Relaxed structures: AgTi on amorphous Al2O3

The learned potential PET-MAD made the oxide and the electrode by melting and quenching. DFT then relaxed the atoms toward forces of 0.1 eV/Å.

A periodic stack of oxide and electrode (Ag35Al58O87Ti35), relaxed in r2SCAN:
215
Lattice="10.5 0 0 0 10.5 0 0 0 27.2387" pbc="T T T"
O 7.518 8.418 0.027
Al 9.906 3.334 0.477
O 1.878 5.96 0.518
O 6.883 5.67 0.669
Al 0.234 6.346 0.735
O 1.204 3.223 1.074
O 4.247 1.643 1.165
O 9.068 1.889 1.245
O 4.065 4.567 1.151
O 6.475 3.157 1.344
O 2.406 9.546 1.327
O 6.655 0.183 1.427
O 9.837 4.94 1.404
Al 4.876 10.349 1.476
Al 9.943 0.353 1.575
Al 7.235 8.987 1.729
Al 7.381 1.725 1.778
Al 2.799 5.557 1.929
O 5.461 8.582 1.907
Al 4.804 3.13 1.956
O 0.253 7.634 1.994
O 0.854 1.042 2.291
O 8.938 9.577 2.317
Al 6.917 5.877 2.432
Al 1.796 8.351 2.461
O 7.74 7.446 2.617
O 3.07 7.18 2.687
Al 1.336 2.908 2.822
Al 2.424 0.371 2.86
Al 9.497 4.725 3.143
Al 4.711 7.653 3.222
Al 9.367 7.904 3.168
O 4.175 10.466 3.161
O 7.769 4.561 3.256
O 2.083 4.686 3.32
O 5.417 6.032 3.339
O 7.362 1.808 3.498
O 2.621 2.007 3.622
O 5.227 3.414 3.633
O 10.315 3.284 3.7
O 1.592 9.522 3.787
O 9.683 6.218 3.94
Al 6.981 3.387 4.364
Al 4.775 4.779 4.729
O 9.871 8.424 4.809
O 4.866 8.485 4.759
O 9.648 0.62 4.885
Al 4.825 10.274 4.855
Al 7.871 0.947 4.972
Al 0.378 9.817 5.117
Al 10.057 2.356 5.245
Al 2.268 5.161 5.156
O 3.749 6.181 5.341
O 6.423 0.168 5.383
Al 2.778 2.174 5.404
O 8.306 2.691 5.51
O 3.384 3.811 5.54
Al 10.057 6.807 5.562
O 6.245 4.447 5.66
O 3.55 0.621 5.83
O 1.127 2.35 5.918
O 0.939 5.864 5.962
Al 4.536 7.521 6.244
O 1.125 9.787 6.637
O 8.942 6.778 6.907
O 5.98 6.821 7.016
O 3.716 8.666 7.212
Al 2.729 10.113 7.249
Al 6.328 5.037 7.357
Ag 8.303 3.061 7.886
Ag 9.41 0.408 8.005
Ti 7.531 7.383 8.154
Ag 0.558 2.857 8.306
Ti 9.491 5.532 8.305
Ag 6.466 1.087 8.452
Ag 1.788 5.297 8.723
Ag 4.622 3.836 8.916
Ag 10.34 8.52 9.013
Ag 5.016 9.103 9.193
Ag 3.764 1.062 9.317
Ag 1.155 0.662 9.887
Ti 7.276 4.582 9.929
Ag 7.734 9.599 9.906
Ti 8.717 1.828 10.274
Ag 3.746 6.106 10.465
Ag 2.446 3.298 10.591
Ti 10.183 4.193 10.579
Ti 8.885 6.683 10.642
Ag 6.205 7.158 10.749
Ag 1.031 6.815 10.915
Ti 5.938 2.217 10.979
Ag 2.967 8.788 11.228
Ti 10.347 9.581 11.691
Ti 5.516 10.091 11.86
Ti 3.088 0.892 12.204
Ti 0.131 1.808 12.296
Ag 5.323 4.712 12.308
Ti 8.154 3.445 12.393
Ag 7.91 8.612 12.403
Ti 7.917 0.829 12.743
Ti 2.484 6.292 13.128
Ag 0.271 4.64 13.174
Ti 5.468 2.019 13.347
Ag 2.864 3.39 13.273
Ti 7.523 6.126 13.265
Ag 4.905 7.66 13.283
Ti 10.107 7.266 13.48
Ti 1.884 8.986 13.779
Ti 9.812 9.996 14.419
Ti 4.454 10.368 14.631
Ti 7.002 9.273 14.706
Ti 1.854 1.044 14.768
Ag 9.529 2.327 14.768
Ag 6.675 4.005 14.955
Ag 4.067 5.302 15.056
Ti 9.243 5.133 15.374
Ti 6.798 1.3 15.638
Ti 1.478 3.976 15.619
Ti 1.147 6.74 15.623
Ti 4.125 2.517 15.71
Ag 6.373 6.761 15.698
Ti 3.642 8.143 15.919
Ti 8.992 7.708 16.037
Ti 1.051 9.416 16.442
Ti 0.604 1.873 16.978
Ti 3.246 0.253 17.145
Ti 5.76 9.517 17.111
Ag 8.737 10.425 17.099
Ag 8.293 2.91 17.319
Ag 5.544 4.279 17.554
Ag 2.829 5.681 17.613
Ti 0.004 5.062 17.8
Ag 7.848 6.01 17.939
Ag 5.664 1.556 18.166
Ag 2.942 2.9 18.164
Ag 5.224 6.974 18.198
Ag 10.22 7.95 18.478
Ti 2.814 8.313 18.527
Ag 0.929 10.483 18.974
O 9.605 4.246 19.187
Al 2.679 5.449 20.147
O 2.15 3.777 20.243
O 3.523 8.438 20.376
Al 8.582 4.206 20.589
O 7.013 4.863 20.672
O 6.839 9.921 20.671
O 9.272 7.849 20.849
Al 5.119 9.155 20.775
O 8.414 2.434 21.035
O 6.069 7.542 20.973
O 1.566 6.683 21.12
Al 7.659 8.37 21.12
Al 7.218 1.053 21.324
Al 5.743 5.805 21.292
O 3.995 5.458 21.438
O 0.709 1.469 21.564
Al 1.928 2.859 21.627
Al 10.378 6.822 21.666
O 9.728 5.14 21.797
Al 2.73 7.896 21.845
Al 9.598 1.777 22.147
O 5.95 1.615 22.307
O 8.636 0.354 22.441
O 2.931 1.632 22.442
O 4.589 9.63 22.39
O 1.681 9.16 22.53
Al 1.665 0.408 22.667
O 1.806 4.219 22.879
O 7.628 8.339 22.946
Al 4.499 1.977 23.121
O 6.112 5.778 23.144
Al 0.104 4.519 23.197
Al 3.338 5.17 23.243
O 3.198 7.044 23.301
O 10.011 2.878 23.416
O 4.529 3.707 23.469
O 0.067 7.199 23.529
Al 8.32 9.758 23.769
Al 6.544 7.309 23.858
Al 5.184 9.918 23.988
Al 6.074 4.273 24.115
O 0.746 0.131 24.203
O 7.432 3.157 24.234
Al 0.922 8.756 24.154
O 6.846 10.386 24.485
O 4.451 0.953 24.605
O 5.212 8.226 24.581
O 9.781 4.987 24.678
Al 9.399 6.689 24.916
O 9.423 8.908 24.895
Al 7.181 1.534 25.03
Al 9.165 3.245 25.004
O 3.233 5.494 25.061
Al 3.662 7.281 25.09
O 8.915 1.3 25.216
O 7.567 6.781 25.217
O 2.277 8.568 25.482
Al 0.086 0.842 25.745
O 5.75 4.584 25.837
O 0.252 2.704 26.105
O 3.47 3.056 26.294
Al 4.537 1.522 26.443
O 6.229 2.043 26.366
O 1.827 0.814 26.496
Al 4.067 4.905 26.512
O 8.528 3.73 26.635
O 4.684 6.801 26.601
O 9.947 7.135 26.598
Al 6.478 6.963 26.748
Al 9.145 8.745 26.659
Al 2.655 9.779 26.821
Al 1.91 2.552 26.85
O 4.36 10.218 26.919
Al 6.854 3.953 27.068
O 10.057 10.179 27.134

A periodic stack of oxide and electrode (Ag35Al58O87Ti35), relaxed in r2SCAN:
215
Lattice="10.5 0 0 0 10.5 0 0 0 27.7189" pbc="T T T"
O 6.251 3.629 0.309
O 9.049 4.618 0.326
Al 2.902 5.887 0.344
Al 5.773 1.914 0.419
Al 0.286 0.537 0.542
O 6.52 6.136 0.505
O 3.991 1.459 0.631
O 2.815 4.194 0.673
Al 3.549 10.2 0.787
O 1.712 9.891 0.89
Al 2.65 2.582 1.026
O 1.044 6.187 1.008
Al 1.178 8.004 1.117
Al 5.673 7.628 1.223
Al 7.511 4.862 1.293
O 9.776 8.329 1.337
Al 10.178 5.308 1.528
O 4.113 6.653 1.616
O 4.933 9.402 1.599
O 6.233 1.375 2.032
O 10.146 1.223 2.051
O 8.74 6.1 2.319
O 6.644 7.725 2.689
Al 8.5 8.038 2.747
O 8.062 9.834 2.668
Al 6.277 10.137 2.651
O 2.235 2.336 2.756
O 0.216 4.204 2.768
O 1.932 7.885 2.777
O 7.369 4.107 2.876
Al 0.47 2.483 3.042
Al 3.277 6.641 3.205
Al 6.496 2.625 3.301
Al 9.15 0.547 3.503
O 2.679 5.057 3.72
Al 8.169 5.514 4.011
O 7.698 1.604 4.103
O 4.928 2.945 4.085
Al 3.051 3.235 4.173
Al 1.06 8.442 4.203
O 10.226 9.634 4.226
O 5.779 9.656 4.24
Al 0.857 5.039 4.377
O 8.53 7.4 4.424
Al 6.063 7.66 4.446
O 10.184 1.817 4.456
O 4.236 7.392 4.536
O 6.517 5.863 4.748
O 9.588 4.905 4.97
O 0.931 6.793 4.956
O 1.467 3.523 5.164
O 2.19 9.294 5.232
O 3.299 1.758 5.525
Al 7.77 1.802 5.895
Al 4.867 2.474 5.921
Al 3.41 8.17 5.933
Al 0.443 2.323 6.004
Al 5.898 9.967 5.97
Al 10.121 10.004 6.037
O 6.699 8.352 6.107
O 8.625 0.322 6.238
O 7.642 3.559 6.159
Al 8.309 7.598 6.212
Al 2.718 0.253 6.294
O 6.091 1.225 6.253
Al 6.46 4.937 6.323
O 0.935 0.664 6.444
O 4.241 9.649 6.525
O 4.971 4.064 6.564
O 9.954 8.302 6.646
Al 9.207 4.6 6.746
Al 0.802 7.007 6.814
O 7.963 5.973 6.852
O 2.479 7.329 7.098
O 9.905 2.983 7.262
O 0.075 5.597 7.563
Ag 1.152 10.354 8.84
Ag 8.852 9.933 8.93
Ag 3.919 0.776 8.965
Ag 3.794 3.607 9.043
Ag 4.963 6.142 8.972
Ag 3.505 8.561 9.106
Ag 7.608 5.423 9.221
Ti 9.331 2.739 9.411
Ag 6.453 8.486 9.36
Ag 6.443 2.747 9.459
Ti 0.22 5.261 9.589
Ti 1.604 2.117 10.106
Ag 0.914 8.011 10.246
Ti 7.032 0.365 10.742
Ti 8.861 7.79 10.792
Ti 3.154 6.7 11.039
Ti 9.841 0.681 11.214
Ti 5.473 4.506 11.278
Ti 2.344 10.175 11.329
Ti 4.366 1.673 11.463
Ti 8.678 5.147 11.519
Ag 2.631 4.137 11.603
Ti 4.715 9.216 11.686
Ti 10.468 3.399 11.783
Ag 6.372 6.983 11.771
Ti 7.707 2.731 12.132
Ti 0.605 6.202 12.35
Ag 10.497 8.972 12.876
Ag 7.73 9.282 12.867
Ag 1.683 1.717 13.043
Ag 6.303 0.895 13.43
Ti 4.022 5.904 13.395
Ti 2.722 8.245 13.395
Ti 6.636 4.909 13.687
Ag 8.607 6.837 13.69
Ti 3.868 0.212 13.797
Ti 4.409 3.198 13.783
Ag 9.263 1.171 14.2
Ag 1.755 4.462 14.238
Ti 9.409 3.985 14.341
Ti 5.472 7.843 14.319
Ag 0.46 7.005 15.116
Ag 1.215 10.043 15.075
Ti 6.939 2.866 15.277
Ag 9.047 8.976 15.521
Ti 1.086 2.193 15.784
Ag 6.514 10.097 15.765
Ti 5.335 5.19 15.917
Ti 8.019 5.507 16.082
Ti 3.007 6.567 16.102
Ag 3.731 9.278 16.09
Ag 4.592 1.656 16.236
Ti 0.448 4.741 16.699
Ti 3.014 3.858 16.753
Ti 9.112 2.851 16.915
Ag 5.787 7.729 17.033
Ti 1.367 8.431 17.427
Ag 10.125 0.365 17.524
Ag 2.453 0.548 17.768
Ag 7.01 1.191 17.953
Ag 9.734 7.031 17.995
Ag 6.648 3.875 18.15
Ag 7.992 9.139 18.099
Ti 1.04 2.846 18.559
Ag 4.52 5.528 18.584
Ti 3.545 8.088 18.635
Ti 1.81 5.692 18.723
Ag 4.125 2.665 18.902
Ti 7.121 6.529 18.917
Ag 9.151 4.623 19.009
O 0.912 2.178 20.388
O 1.26 4.892 20.503
O 3.66 8.465 20.547
O 6.764 7.319 20.686
Al 6.199 4.765 20.921
Al 10.433 0.906 21.094
O 0.667 9.746 21.167
Al 5.068 7.581 21.269
Al 2.185 8.905 21.429
O 5.313 3.301 21.492
Al 0.572 6.175 21.515
O 4.732 5.814 21.602
O 9.666 7.243 21.6
O 8.963 0.135 21.677
Al 0.88 3.395 21.774
Al 7.928 6.971 21.979
Al 9.637 9.046 22.127
O 1.844 7.277 22.175
Al 3.967 4.365 22.377
O 6.713 0.728 22.508
O 10.115 2.144 22.476
O 2.528 3.203 22.514
O 7.266 5.453 22.575
O 5.355 8.769 22.551
O 0.284 4.879 22.77
Al 5.749 2.151 22.897
O 8.041 8.448 22.93
O 2.607 9.805 22.948
Al 8.413 1.408 22.966
Al 6.898 9.697 23.405
O 7.386 2.866 23.505
O 4.37 0.994 23.633
O 10.475 9.258 23.7
Al 4.301 9.631 23.679
O 4.716 3.433 23.784
O 3.312 5.439 23.836
Al 2.462 6.93 23.799
Al 3.192 2.272 23.951
Al 7.347 4.521 24.087
Al 1.349 10.297 24.109
O 8.249 0.333 24.486
Al 0.057 5.185 24.457
O 1.63 1.451 24.624
O 3.47 8.129 24.631
O 0.886 6.748 24.699
O 5.811 9.55 24.834
O 8.849 4.984 24.973
Al 4.196 4.574 25.12
Al 0.032 8.264 25.171
O 6.1 4.809 25.373
O 3.137 3.163 25.58
O 1.373 9.397 25.688
O 0.525 4.074 25.788
Al 1.529 2.633 26.004
Al 8.26 0.902 26.143
Al 2.866 8.614 26.194
O 9.327 7.863 26.272
O 8.911 2.42 26.354
Al 9.329 4.018 26.419
Al 5.861 9.732 26.548
O 4.107 5.58 26.662
O 6.55 0.854 26.909
O 4.093 9.674 26.878
Al 5.742 5.074 27.076
O 9.343 10.442 27.309
O 2.418 7.59 27.492
O 1.309 1.911 27.629
O 6.878 8.701 27.639
Al 8.733 8.754 27.598

A periodic stack of oxide and electrode (Ag35Al58O87Ti35), relaxed in r2SCAN:
215
Lattice="10.5 0 0 0 10.5 0 0 0 27.705" pbc="T T T"
O 4.903 2.148 0.031
O 6.463 10.337 -0.002
O 10.453 7.222 0.138
O 7.167 3.597 0.249
Al 6.2 8.645 0.184
Al 5.473 3.785 0.422
O 0.78 1.498 0.714
O 7.851 8.057 0.681
Al 6.133 1.144 1.041
Al 1.009 3.267 0.952
Al 2.996 5.146 1.173
O 4.796 8.513 1.185
O 0.811 9.384 1.169
Al 8.274 3.293 1.543
O 1.676 6.302 1.682
O 2.58 3.478 1.836
O 10.012 3.742 1.825
O 7.765 1.56 1.901
Al 0.525 7.679 1.869
Al 1.129 0.361 2.077
O 5.172 3.754 2.206
Al 7.949 7.57 2.401
O 5.097 1.115 2.514
O 6.388 6.713 2.545
O 9.521 6.795 2.583
Al 4.824 7.556 2.597
Al 3.768 2.494 2.741
O 3.834 6.091 2.658
O 2.674 0.747 2.807
O 7.882 4.526 2.752
Al 6.194 4.98 2.995
Al 8.442 0.406 3.072
O 10.227 0.393 3.134
O 7.869 9.199 3.2
Al 9.64 5.044 3.26
Al 4.155 10.423 3.436
Al 2.209 6.295 3.466
O 1.348 7.914 3.608
O 4.563 8.732 3.934
O 0.799 5.253 3.994
O 3.345 2.951 4.462
O 5.974 4.987 4.701
O 8.429 0.911 4.787
Al 10.297 0.405 4.943
O 7.931 7.017 4.889
O 9.04 4.468 5.006
Al 8.005 8.718 4.993
O 4.263 0.564 5.07
O 2.925 5.838 5.136
O 0.374 2.065 5.184
Al 0.741 8.424 5.233
O 9.659 9.225 5.303
Al 7.566 5.444 5.507
O 1.418 10.089 5.457
Al 1.926 2.782 5.611
Al 4.574 5.505 5.738
Al 1.251 5.603 5.725
Al 4.448 2.291 5.793
Al 5.048 8.692 5.82
O 6.665 9.583 5.797
Al 9.823 3.267 6.034
Al 2.935 0.059 6.219
O 6.176 2.17 6.201
Al 7.451 0.949 6.287
O 5.231 7.02 6.251
O 0.727 7.103 6.336
O 0.961 4.046 6.46
O 2.882 1.775 6.715
O 4.551 3.983 6.689
O 3.76 9.228 6.885
O 8.87 2.167 7.055
O 7.3 4.855 7.105
Al 6.177 3.566 7.457
Ag 7.276 9.745 8.223
Ag 5.163 6.825 8.669
Ag 7.932 6.956 8.708
Ag 0.447 6.761 8.849
Ti 8.919 1.614 8.876
Ag 9.955 9.352 8.911
Ag 2.35 8.928 9.032
Ag 2.774 5.108 9.053
Ag 3.561 1.717 9.302
Ag 6.328 1.772 9.413
Ag 0.313 3.781 9.538
Ag 0.954 1.031 9.719
Ag 7.969 4.194 9.748
Ag 5.094 9.648 9.955
Ti 4.971 4.107 10.248
Ti 7.867 8.958 10.674
Ag 3.772 7.293 10.967
Ti 9.274 6.345 11.061
Ti 6.407 6.534 11.271
Ti 1.533 5.658 11.399
Ti 2.306 2.947 11.544
Ti 0.508 8.397 11.497
Ag 2.717 10.102 11.532
Ag 7.617 0.962 11.826
Ti 4.834 1.795 11.846
Ag 10.3 0.589 12.19
Ti 6.921 3.683 12.181
Ti 10.064 3.706 12.225
Ti 5.55 9.136 12.642
Ti 4.387 4.649 12.711
Ti 8.277 8.028 12.965
Ti 0.128 6.709 13.515
Ti 2.801 7.547 13.483
Ag 8.197 5.396 13.809
Ti 3.468 0.073 13.964
Ag 1.839 4.719 13.988
Ag 5.702 6.756 13.989
Ti 6.185 0.885 14.14
Ti 0.888 2.103 14.18
Ti 8.588 2.445 14.208
Ag 3.615 2.662 14.298
Ti 8.761 10.26 14.441
Ti 0.852 9.296 14.487
Ti 6.114 3.753 14.83
Ti 6.529 8.945 15.45
Ti 10.145 4.381 15.597
Ti 3.809 5.58 15.575
Ti 9.143 7.617 15.562
Ti 3.768 8.627 15.76
Ti 1.36 7.057 16.013
Ti 4.763 1.266 16.308
Ti 2.181 0.324 16.435
Ti 10.176 1.583 16.404
Ag 6.817 6.085 16.426
Ti 7.511 0.764 16.488
Ti 2.16 3.084 16.587
Ag 7.866 3.449 17.075
Ti 10.143 9.458 17.102
Ag 4.943 3.958 17.555
Ag 9.737 6.291 17.915
Ag 4.559 6.89 18.019
Ag 7.627 8.361 17.984
Ag 2.121 5.412 18.097
Ag 5.176 9.746 18.103
Ag 2.283 8.655 18.231
Ag 10.433 3.571 18.444
Ag 3.668 1.726 18.728
Ag 1.063 0.852 18.843
Ag 8.785 1.077 18.844
Ag 7.073 5.276 19.017
O 3.653 7.505 20.516
O 5.54 9.978 20.611
O 9.28 2.746 20.681
O 2.043 4.849 20.746
Al 7.831 3.615 20.972
Al 2.388 6.482 21.104
O 0.783 7.391 21.117
O 6.3 2.464 21.179
Al 4.354 8.902 21.297
O 1.252 2.025 21.377
Al 6.438 0.674 21.508
O 8.286 5.505 21.484
O 2.799 9.892 21.45
Al 9.576 6.75 21.736
Al 1.224 9.044 21.695
O 0.007 10.301 21.662
Al 10.015 1.606 21.78
O 3.619 2.501 21.768
Al 2.09 3.526 21.794
O 8.159 0.619 21.895
Al 2.585 1.031 22.049
O 8.616 8.135 21.954
Al 5.132 3.319 22.196
O 5.257 5.122 22.28
Al 8.993 9.695 22.438
Al 7.02 5.385 22.739
O 2.762 6.456 22.9
O 7.548 3.695 22.996
O 4.815 8.316 22.952
O 5.67 0.433 23.122
O 10.244 6.225 23.3
Al 4.553 6.519 23.372
O 1.219 8.649 23.44
O 10.12 2.295 23.48
O 2.078 3.656 23.616
O 1.966 0.751 23.684
Al 1.328 6.93 23.826
O 5.014 3.065 24.014
O 6.488 6.499 23.965
O 9.458 9.969 24.131
Al 8.656 2.978 24.226
Al 5.146 9.539 24.348
Al 5.899 1.59 24.444
Al 1.281 2.206 24.537
Al 0.752 10.062 24.51
Al 3.524 3.858 24.697
O 7.634 1.588 24.947
O 4.097 5.561 24.96
Al 9.727 5.843 24.978
O 6.915 9.242 24.98
O 9.132 4.282 25.241
Al 7.056 7.49 25.259
O 4.84 0.587 25.406
O 0.912 6.261 25.435
O 4.1 8.493 25.416
Al 8.292 10.418 25.398
O 0.503 1.086 25.682
O 8.723 7.174 25.721
O 2.846 2.61 25.755
O 1.173 9.154 26
Al 4.36 6.54 26.461
Al 3.774 1.324 26.598
Al 2.83 8.902 26.558
O 5.991 7.268 26.667
O 9.272 9.901 26.821
O 2.825 7.18 27.144
Al 0.692 0.064 27.162
Al 1.264 6.282 27.18
Al 9.171 8.167 27.192
O 2.792 0.04 27.251
O 1.578 4.592 27.587
O 4.398 5.124 27.684

A periodic stack of oxide and electrode (Ag35Al58O87Ti35), relaxed in r2SCAN:
215
Lattice="10.5 0 0 0 10.5 0 0 0 27.9801" pbc="T T T"
Al 3.562 1.587 0.202
O 4.467 3.116 0.183
Al 9.119 5.654 0.436
Al 1.899 5.879 0.436
O 5.525 7.823 0.389
O 4.927 0.27 0.513
Al 4.293 9.129 0.633
Al 6.1 3.515 0.736
O 8.502 3.959 0.718
Al 9.671 9.996 0.679
Al 6.632 0.336 0.936
O 0.257 5.391 0.93
O 1.04 9.957 0.936
O 9.686 1.211 1.022
O 7.003 2.031 0.981
O 8.032 6.797 1.001
O 2.064 7.48 1.227
Al 1.063 1.225 1.493
Al 6.434 6.737 1.547
O 5.645 5.098 1.584
Al 8.727 2.488 1.803
O 2.898 1.621 2.004
O 2.413 4.884 1.992
O 9.358 9.044 2.107
O 3.862 9.228 2.354
O 0.202 2.866 2.497
Al 0.708 4.575 2.492
Al 4.073 5.065 2.51
O 6.656 9.988 2.547
Al 2.774 7.89 2.801
Al 7.903 8.787 3.095
O 4.083 6.693 3.202
O 6.729 7.409 3.19
O 0.685 0.468 3.287
O 7.916 2.497 3.329
Al 0.074 9.322 3.402
Al 3.557 2.262 3.502
Al 5.076 9.984 3.512
O 4.458 3.832 3.7
O 10.426 5.216 3.849
O 5.003 1.236 3.872
O 1.457 8.273 3.943
Al 0.557 2.021 4.093
Al 6.74 1.833 4.409
Al 5.378 7.244 4.388
O 9.112 8.864 4.414
O 2.126 2.816 4.459
O 4.953 8.841 4.78
O 7.423 0.504 5.255
Al 5.045 4.19 5.407
O 5.712 5.853 5.439
O 2.309 5.971 5.395
O 10.189 1.744 5.527
Al 10.02 5.311 5.514
Al 1.502 7.469 5.64
O 6.394 3.091 5.664
Al 2.221 4.256 5.737
O 10.295 7.027 6.014
O 8.389 4.953 6.06
Al 9.032 8.289 6.073
Al 8.822 0.829 6.155
O 3.737 3.831 6.434
O 0.557 4.09 6.369
O 7.506 7.683 6.51
Al 7.058 6.056 6.665
O 1.81 8.748 6.832
O 9.55 9.813 6.82
Al 7.581 3.571 6.923
O 8.662 2.254 7.311
Al 0.026 2.624 7.333
Al 0.632 9.863 7.641
O 0.948 1.129 7.691
O 6.778 4.823 7.925
Ag 5.58 8.497 8.292
Ag 3.878 6.058 8.435
Ti 2.824 8.837 8.653
Ag 4.155 3.126 8.93
Ag 1.567 4.407 9.093
Ag 4.424 0.398 9.345
Ag 6.694 1.972 9.419
Ti 1.766 0.814 9.455
Ag 8.014 8.117 9.516
Ag 8.918 0.383 9.639
Ti 6.536 5.152 9.962
Ag 9.931 3.113 10.182
Ag 9.693 6.032 10.156
Ag 0.297 8.986 10.155
Ag 1.998 6.947 10.418
Ti 4.848 7.471 10.746
Ti 3.741 4.872 11.011
Ti 6.281 9.895 10.994
Ag 2.646 2.407 11.629
Ti 3.007 9.48 11.621
Ag 0.384 0.883 11.79
Ti 5.679 2.943 11.753
Ti 8.063 1.748 11.871
Ag 1.149 4.746 11.862
Ti 7.558 7.29 12.013
Ti 8.806 9.528 12.12
Ti 8.269 4.569 12.229
Ti 5.63 5.58 12.586
Ag 4.417 0.775 12.886
Ag 10.225 6.834 12.94
Ti 3.001 6.913 13.055
Ti 5.301 8.429 13.182
Ti 10.146 3.118 13.349
Ag 0.902 9.241 13.437
Ti 6.861 0.207 13.713
Ti 4.06 3.877 13.847
Ti 9.389 0.746 14.205
Ti 7.351 2.963 14.245
Ti 1.972 1.517 14.317
Ti 1.591 4.882 14.505
Ti 8.614 8.58 14.725
Ag 6.901 6.195 14.855
Ti 9.447 5.25 15.01
Ti 3.32 9.329 15.094
Ag 4.83 1.456 15.507
Ti 1.254 7.405 15.454
Ti 3.939 6.433 15.55
Ag 6.082 8.728 15.815
Ti 0.09 2.543 15.958
Ti 0.231 9.973 16.077
Ti 7.901 0.7 16.305
Ti 2.889 3.454 16.279
Ag 5.613 4.114 16.306
Ti 2.329 0.649 17.036
Ag 8.271 3.522 17.068
Ag 9.377 7.346 17.148
Ag 0.986 5.301 17.24
Ti 2.883 8.397 17.611
Ti 4.902 10.263 17.661
Ag 3.668 5.379 18.243
Ag 5.487 7.478 18.172
Ag 9.759 1.215 18.335
Ag 7.712 9.358 18.33
Ag 4.387 2.46 18.436
Ag 1.491 2.888 18.63
Ag 0.52 9.263 18.619
Ag 7.008 1.692 18.779
Ag 6.564 4.935 18.762
Ti 2.977 0.224 19.59
O 8.812 5.707 19.672
Ag 5.563 0.018 20.482
Al 9.619 4.405 20.524
Al 9.616 7.014 20.524
O 10.33 2.808 20.623
O 0.354 8.244 20.656
O 3.81 3.951 20.832
O 0.242 5.62 21.232
O 2.423 1.174 21.265
O 8.36 7.921 21.492
O 8.45 0.638 21.589
O 6.283 6.012 21.55
Al 2.861 2.818 21.719
Al 4.742 5.112 21.705
Al 9.192 2.168 21.803
O 8.37 3.826 21.794
Al 1.695 5.633 22.203
O 3.42 6.221 22.191
Al 1.029 8.631 22.172
Al 8.653 9.561 22.207
O 2.7 9.151 22.293
Al 3.644 0.293 22.382
Al 6.907 7.456 22.536
Al 7.206 4.843 22.562
O 1.917 3.95 22.8
O 5.682 4.063 22.983
O 10.293 9.568 23.026
O 3.776 2.123 23.123
O 1.295 7.123 23.164
Al 3.498 7.758 23.158
O 5.272 7.916 23.184
O 7.356 9.162 23.373
O 9.524 2.182 23.587
O 7.695 6.155 23.688
Al 5.225 2.668 24.007
O 4.245 10.296 24.009
Al 5.763 9.407 24.073
O 6.615 1.711 24.449
Al 2.619 3.782 24.464
O 10.167 5.163 24.576
Al 8.295 1.478 24.743
Al 10.217 3.399 24.707
Al 10.381 9.513 24.793
O 2.35 5.481 24.893
Al 0.856 6.522 24.877
O 3.139 8.018 24.912
O 9.995 7.734 24.98
Al 8.709 6.451 25.141
O 1.326 2.779 25.208
O 4.211 3.552 25.248
O 8.874 10.371 25.336
O 1.297 10.282 25.474
Al 3.604 9.72 25.667
O 5.439 9.146 25.838
O 8.928 2.775 25.87
O 4.979 6.227 26.072
Al 3.181 6.598 26.051
O 7.597 7.664 26.066
Al 1.77 1.331 26.192
O 3.477 0.92 26.396
Al 5.911 7.609 26.567
Al 8.437 9.114 26.575
Al 4.644 4.437 26.746
O 8.824 5.459 26.666
O 1.435 6.971 26.757
Al 8.124 3.872 26.927
O 6.415 4.088 27.033
O 3.126 8.942 27.316
O 10.054 8.889 27.295
O 3.225 5.337 27.425
Al 1.38 8.578 27.794
O 1.702 1.85 27.87
O 7.842 9.985 27.972
